Relaxed point defects in NbTa5Pt2Sb2Al4Ir4 (Amm2)

Each is one defect in a periodic cell, named by the atoms that it adds and removes. Nearby atoms may have rearranged, and its site needn't be the most stable one. Unless it was free, the lattice is the bulk crystal's, which may come from another functional.

One Pt vacancy (Al12Ir12Nb3Pt5Sb6Ta15), relaxed in r2SCAN:
53
Lattice="-7.0877 -5.9846 3.6458 -7.0877 5.9846 3.6458 7.0877 0 -14.5834" pbc="T T T"
Sb 5.51 0 -12.573
Ir 2.035 -2.094 -10.851
Ir 2.035 2.094 -10.851
Nb 0.008 0 -10.015
Ta 3.553 0 -9.949
Ta -0.013 -3.33 -9.613
Ta -0.013 3.33 -9.613
Al 1.781 -1.563 -8.297
Al -1.789 -1.534 -8.305
Al -1.789 1.534 -8.305
Al 1.781 1.563 -8.297
Pt -3.631 0 -7.268
Pt 0.007 0 -7.297
Ir -2.057 -3.872 -7.226
Ir -2.057 3.872 -7.226
Ta 0.01 -2.652 -6.139
Ta 0.01 2.652 -6.139
Ta -3.589 -2.298 -5.895
Ta -3.589 2.298 -5.895
Sb -5.544 0 -5.298
Sb -1.689 0 -5.23
Sb 1.69 0 -5.21
Al -1.752 -4.418 -4.703
Al -1.752 4.418 -4.703
Ir -5.005 -2.079 -3.571
Ir -2.044 -2.096 -3.611
Ir -5.005 2.079 -3.571
Ir -2.044 2.096 -3.611
Nb -7.082 0 -2.769
Nb -0.005 0 -2.799
Ta -3.397 0 -2.578
Ta -3.488 -3.635 -2.201
Ta -3.488 3.635 -2.201
Al -5.311 -1.536 -1.048
Al -5.311 1.536 -1.048
Al -1.504 -1.519 -0.936
Al -1.504 1.519 -0.936
Ir -5.036 -3.87 0.048
Pt -10.599 0 0.036
Pt -7.087 0 -0.033
Pt -3.484 0 0.038
Ir -5.036 3.87 0.048
Ta -7.086 -2.675 1.09
Ta -7.086 2.675 1.09
Ta -3.563 -2.326 1.424
Ta -3.563 2.326 1.424
Sb -8.735 0 2.133
Sb -5.435 0 2.098
Al -5.605 -4.468 2.708
Al -5.605 4.468 2.708
Ir -9.151 -2.093 3.754
Ir -9.151 2.093 3.754
Ta -10.801 0 4.729
